Relaxed structures from a DFT study of an O vacancy in amorphous In-Ga-Zn oxide (In:Ga:Zn = 1:3:2)

They can include metastable forms and reference structures, such as a clean host or a free molecule. Learned potentials proposed many of the starting structures, and made any amorphous part.

A periodic cell (Ga36In12O95Zn24), relaxed in r2SCAN:
167
Lattice="12.7676 0 0 0 12.7676 0 0 0 12.7676" pbc="T T T"
Ga 2.392 5.875 0.031
O 8.847 6.551 0.082
O 3.551 4.415 0.334
O 11.323 0.356 0.363
Ga 9.046 3.853 0.462
Ga 7.227 7.4 0.472
In 12.331 4.458 0.583
O 5.757 6.261 0.677
O 4.299 9.027 0.77
O 7.243 9.37 0.769
O 0.488 8.441 1.015
Zn 9.454 0.253 1.077
Ga 2.375 9.143 1.136
Ga 8.857 10.194 1.118
O 6.705 0.78 1.151
Ga 12.599 1.394 1.179
Ga 11.774 9.475 1.197
O 9.056 2.123 1.417
O 10.053 8.817 1.389
O 6.536 3.764 1.485
O 2.537 7.266 1.517
O 1.318 5.156 1.609
O 11.683 6.23 1.631
Zn 2.486 12.298 1.629
Ga 5.534 12.285 1.679
Zn 4.401 7.019 1.942
O 11.933 2.89 2.033
Zn 5.662 9.545 1.965
Ga 7.297 2.233 2.054
O 2.625 2.537 2.092
In 9.704 6.69 2.125
Ga 0.609 6.892 2.144
O 9.391 4.518 2.236
O 0.808 0.363 2.348
O 7.615 7.088 2.411
O 2.263 10.505 2.396
Ga 2.75 4.298 2.491
O 9.069 11.455 2.484
Zn 6.334 5.272 2.622
O 4.107 0.055 2.687
O 11.894 10.226 2.869
O 4.244 5.3 3.047
O 6.044 11.093 2.999
Ga 10.509 3.278 3.101
O 5.299 8.217 3.345
Zn 2.029 1.567 3.647
In 0.781 11.33 3.673
O 7.101 2.004 3.873
O 0.287 7.591 3.863
Zn 10.414 11.262 3.882
Zn 11.367 8.516 4.02
Zn 7.658 10.919 4.011
Ga 6.949 7.627 4.146
O 10.091 1.824 4.211
O 1.851 4.704 4.154
O 9.995 7.118 4.258
Ga 4.12 12.031 4.387
O 11.4 4.243 4.494
O 6.686 5.791 4.495
Zn 3.41 5.813 4.716
O 7.91 9.104 4.717
O 2.286 12.562 4.671
Zn 5.395 1.874 4.798
O 2.966 7.68 4.838
O 11.924 12.169 4.791
Ga 8.456 1.321 4.89
Ga 4.411 8.765 4.907
O 3.56 2.393 5.01
Ga 0.411 3.99 4.954
O 0.697 2.141 5.135
Zn 9.982 5.436 5.104
O 8.672 12.217 5.067
Ga 1.288 8.201 5.274
O 10.671 9.798 5.303
O 3.802 10.418 5.264
O 5.481 0.012 5.429
O 1.011 10.047 5.532
In 11.616 1.25 5.618
O 5.735 7.984 5.882
O 8.673 4.399 5.994
Ga 6.895 4.814 6.011
Zn 2.326 1.164 6.341
O 5.769 3.329 6.318
In 9.266 8.598 6.282
Ga 3.847 3.474 6.515
O 3.419 5.275 6.604
In 11.933 10.942 6.62
Ga 2.362 11.01 6.584
O 8.407 1.606 6.724
O 0.487 4.628 6.736
O 0.995 7.436 6.919
Ga 8.813 12.165 6.948
O 3.371 12.448 7.112
O 10.607 12.59 7.217
O 11.32 2.358 7.336
Ga 1.798 5.829 7.343
Ga 5.219 12.356 7.304
O 0.807 12.161 7.364
Zn 9.353 3.251 7.454
O 6.459 5.73 7.594
Ga 5.768 7.447 7.59
O 8.89 10.309 7.627
Zn 6.744 2.048 7.662
O 2.851 2.549 7.73
O 7.164 12.175 7.735
Ga 12.128 3.879 7.948
O 5.258 10.528 7.952
O 11.743 9.516 8.092
O 2.375 9.881 8.112
O 10.474 4.727 8.198
In 9.999 6.784 8.435
Zn 0.741 8.779 8.392
Ga 7.086 10.408 8.425
O 5.352 1.097 8.465
O 7.043 8.485 8.482
O 4.289 7.66 8.642
Zn 10.909 0.966 8.842
O 7.583 3.338 8.932
Ga 4.008 9.504 8.865
O 1.845 5.799 9.153
Zn 10.246 10.005 9.186
Ga 1.193 12.287 9.16
Ga 6.892 5.027 9.29
In 3.75 1.776 9.513
O 12.593 3.778 9.718
Zn 3.722 6.089 9.81
O 8.277 6.171 9.751
O 12.687 0.838 9.936
O 9.983 2.336 9.908
O 2.856 12.621 9.85
O 10.164 11.897 9.986
Ga 7.74 7.961 10.105
O 11.322 6.271 10.172
O 0.674 8.148 10.242
O 9.531 8.444 10.179
Zn 10.73 4.181 10.316
O 5.371 5.048 10.299
Ga 0.464 6.303 10.327
O 7.43 10.613 10.275
O 0.408 11.051 10.255
Ga 8.267 2.475 10.479
O 4.421 9.865 10.637
Ga 0.615 2.434 10.668
O 2.394 2.736 10.686
O 7.646 0.792 10.893
Ga 8.531 11.954 10.865
Ga 0.587 9.554 11.369
In 11.72 12.097 11.405
O 3.234 6.849 11.498
Zn 10.049 6.91 11.464
O 6.542 8.046 11.479
In 3.4 11.501 11.544
O 4.882 2.28 11.645
O 7.781 3.639 11.847
Zn 4.492 8.181 11.779
Zn 6.267 10.134 11.784
O 0.773 5.523 11.923
Zn 6.076 0.859 12.03
O 10.56 4.218 12.251
In 5.593 4.313 12.336
O 2.078 10.053 12.292
O 11.82 10.16 12.265
O 0.525 2.494 12.556
O 8.986 11.546 12.604
O 5.343 11.742 12.6
O 2.696 0.294 12.709
In 2.927 2.378 12.728

A periodic cell (Ga36In12O95Zn24), relaxed in HSE06:
167
Lattice="12.7676 0 0 0 12.7676 0 0 0 12.7676" pbc="T T T"
Ga 2.386 5.878 0.026
O 8.869 6.59 0.074
O 11.333 0.359 0.349
O 3.541 4.418 0.327
Ga 9.079 3.801 0.458
Ga 7.236 7.396 0.464
In 12.337 4.462 0.581
O 5.764 6.264 0.67
O 4.297 9.017 0.787
O 7.26 9.357 0.763
O 0.486 8.442 1.015
Zn 9.473 0.236 1.086
Ga 2.373 9.143 1.142
Ga 8.864 10.185 1.12
O 6.675 0.792 1.165
Ga 12.603 1.399 1.168
Ga 11.782 9.479 1.212
O 9.039 2.099 1.413
O 10.068 8.821 1.404
O 6.517 3.761 1.492
O 2.528 7.265 1.507
O 1.315 5.161 1.602
O 11.683 6.226 1.62
Zn 2.483 12.308 1.639
Ga 5.538 12.273 1.685
Zn 4.396 7.023 1.934
O 11.927 2.89 2.016
Zn 5.685 9.524 1.962
Ga 7.288 2.237 2.055
O 2.64 2.538 2.081
In 9.705 6.676 2.111
Ga 0.604 6.893 2.138
O 9.404 4.501 2.215
O 0.802 0.368 2.342
O 7.619 7.076 2.407
O 2.234 10.508 2.389
Ga 2.752 4.3 2.469
O 9.092 11.44 2.484
Zn 6.332 5.276 2.621
O 4.111 0.015 2.698
O 11.908 10.228 2.88
O 4.234 5.307 3.037
O 6.089 11.078 2.966
Ga 10.528 3.29 3.106
O 5.309 8.213 3.351
Zn 2.014 1.584 3.638
In 0.781 11.336 3.677
O 7.107 2.006 3.874
O 0.293 7.594 3.858
Zn 10.431 11.249 3.886
Zn 11.36 8.498 4.026
Zn 7.673 10.908 4.013
O 1.844 4.69 4.134
Ga 6.959 7.621 4.143
O 10.095 1.844 4.221
O 9.998 7.098 4.227
Ga 4.091 12.04 4.411
O 11.404 4.257 4.488
O 6.692 5.793 4.502
Zn 3.379 5.818 4.7
O 7.919 9.088 4.733
O 2.269 12.577 4.664
Zn 5.399 1.876 4.801
O 2.966 7.688 4.838
O 11.929 12.174 4.801
Ga 8.461 1.329 4.891
Ga 4.414 8.766 4.904
O 3.561 2.391 5.015
Ga 0.41 3.996 4.954
O 0.679 2.149 5.123
Zn 9.982 5.439 5.119
O 8.67 12.228 5.064
Ga 1.29 8.209 5.268
O 10.678 9.79 5.312
O 3.793 10.415 5.26
O 5.462 0.015 5.431
O 1.014 10.051 5.532
In 11.613 1.254 5.61
O 5.731 7.994 5.886
O 8.667 4.422 6.029
Ga 6.891 4.824 6.021
Zn 2.34 1.16 6.327
O 5.761 3.34 6.318
In 9.27 8.617 6.3
Ga 3.842 3.477 6.509
O 3.394 5.266 6.59
Ga 2.354 10.993 6.605
In 11.932 10.95 6.619
O 8.398 1.612 6.72
O 0.487 4.625 6.735
O 0.995 7.438 6.909
Ga 8.809 12.173 6.94
O 3.368 12.435 7.1
O 10.601 12.59 7.215
O 11.329 2.355 7.322
Ga 1.787 5.833 7.341
Ga 5.216 12.35 7.302
O 0.808 12.136 7.383
Zn 9.353 3.25 7.476
O 6.434 5.736 7.599
Ga 5.77 7.461 7.589
O 8.884 10.319 7.623
Zn 6.731 2.059 7.663
O 2.859 2.539 7.721
O 7.16 12.173 7.719
Ga 12.132 3.871 7.944
O 5.258 10.534 7.966
O 11.746 9.54 8.089
O 2.381 9.867 8.121
O 10.496 4.739 8.18
In 9.983 6.769 8.433
Zn 0.733 8.777 8.392
Ga 7.086 10.419 8.428
O 5.342 1.088 8.462
O 7.043 8.498 8.48
O 4.303 7.669 8.652
Zn 10.919 0.971 8.839
O 7.545 3.343 8.946
Ga 4.014 9.507 8.877
O 1.831 5.813 9.15
Zn 10.241 10.011 9.177
Ga 1.182 12.274 9.175
Ga 6.871 5.035 9.291
In 3.729 1.743 9.487
O 12.595 3.749 9.709
O 8.262 6.177 9.728
O 9.95 2.364 9.843
Zn 3.718 6.099 9.816
O 12.685 0.828 9.945
O 2.85 12.599 9.855
O 10.165 11.898 10.004
Ga 7.734 7.959 10.097
O 11.319 6.269 10.169
O 9.521 8.448 10.167
Zn 10.745 4.179 10.316
O 5.372 5.058 10.322
Ga 0.46 6.316 10.332
O 0.65 8.157 10.251
O 7.433 10.632 10.272
O 0.404 11.051 10.279
Ga 8.254 2.482 10.476
O 4.417 9.871 10.646
Ga 0.621 2.421 10.673
O 2.402 2.692 10.682
O 7.656 0.799 10.905
Ga 8.533 11.961 10.876
Ga 0.592 9.555 11.386
In 11.715 12.083 11.411
O 3.226 6.856 11.5
Zn 10.068 6.964 11.459
O 6.547 8.054 11.474
In 3.405 11.499 11.555
O 4.89 2.294 11.667
Zn 4.489 8.184 11.79
Zn 6.273 10.137 11.777
O 7.799 3.63 11.86
O 0.768 5.527 11.92
Zn 6.081 0.868 12.045
O 10.584 4.177 12.25
In 5.589 4.312 12.349
O 2.089 10.047 12.294
O 11.831 10.163 12.284
O 0.536 2.491 12.553
O 8.986 11.538 12.609
O 5.344 11.737 12.606
O 2.724 0.292 12.714
In 2.947 2.373 12.721
